Relaxed point defects in CdCu2O4 (I41/amd)

Each is one defect in a periodic cell, named by the atoms that it adds and removes. Nearby atoms may have rearranged, and its site needn't be the most stable one. Unless it was free, the lattice is the bulk crystal's, which may come from another functional.

Cd in place of one Cu atom (Cd11Cu19O40, charge -1), relaxed in r2SCAN:
70
Lattice="8.1784 2.7261 -5.7658 -2.7261 8.1784 -5.7658 8.1784 2.7261 5.7658" pbc="T T T"
Cd 5.466 9.58 -10.042
O 8.163 11.06 -8.698
O 5.445 8.028 -8.494
Cd 2.716 9.436 -7.153
Cd 8.181 9.488 -7.155
O 4.221 6.557 -5.978
O 6.677 6.566 -5.994
O 9.646 6.875 -5.958
O 1.223 7.014 -5.935
O 9.717 12.155 -5.943
O 12.185 12.17 -5.912
Cu 5.459 5.239 -5.78
Cu 5.449 7.916 -5.803
Cu -0.031 8.317 -5.745
Cu 10.95 10.837 -5.742
O 6.713 3.913 -5.623
O 9.702 9.526 -5.577
O 4.119 9.127 -5.535
O 6.781 9.128 -5.543
Cd 2.777 6.895 -4.379
Cd 8.102 6.927 -4.385
O 5.456 5.305 -3.074
O 10.913 5.316 -3.057
O 10.907 10.746 -3.056
O 5.446 10.75 -3.145
O -0.005 5.318 -3.028
O 10.896 8.306 -2.961
O 5.464 2.868 -2.897
Cu -1.362 4.09 -2.884
Cu 1.369 4.108 -2.905
Cu 4.095 4.093 -2.87
O 5.462 8.291 -2.925
Cu 4.096 9.513 -2.921
Cu 6.812 9.529 -2.923
Cu 9.538 9.538 -2.897
Cu 12.264 9.524 -2.863
O 8.168 10.764 -2.87
Cu 6.821 4.102 -2.841
Cu 9.537 4.118 -2.844
O 2.737 5.326 -2.807
O 8.17 5.34 -2.839
O 2.725 2.886 -2.71
O 2.719 8.315 -2.709
O 8.177 8.326 -2.693
O 13.638 8.314 -2.74
O 8.186 2.881 -2.621
Cd 5.528 6.702 -1.381
Cd 10.856 6.739 -1.389
O 3.93 4.105 -0.188
O 6.851 4.502 -0.226
O 9.512 4.501 -0.23
O 6.919 9.717 -0.145
Cd 8.179 2.726 0.005
Cu 2.681 2.794 -0.024
Cu 13.663 5.313 -0.022
Cu 2.726 5.452 0.001
Cu 8.183 5.713 0.034
Cu 8.173 8.39 0.013
O 1.447 1.46 0.146
O 3.915 1.476 0.175
O 12.41 6.616 0.168
O 3.985 6.755 0.194
O 6.955 7.064 0.226
O 9.411 7.073 0.21
Cd 5.452 4.143 1.389
Cd 10.919 4.197 1.387
O 8.188 5.604 2.727
Cu 4.09 1.364 2.882
O 5.47 2.571 2.931
Cd 8.167 4.053 4.275
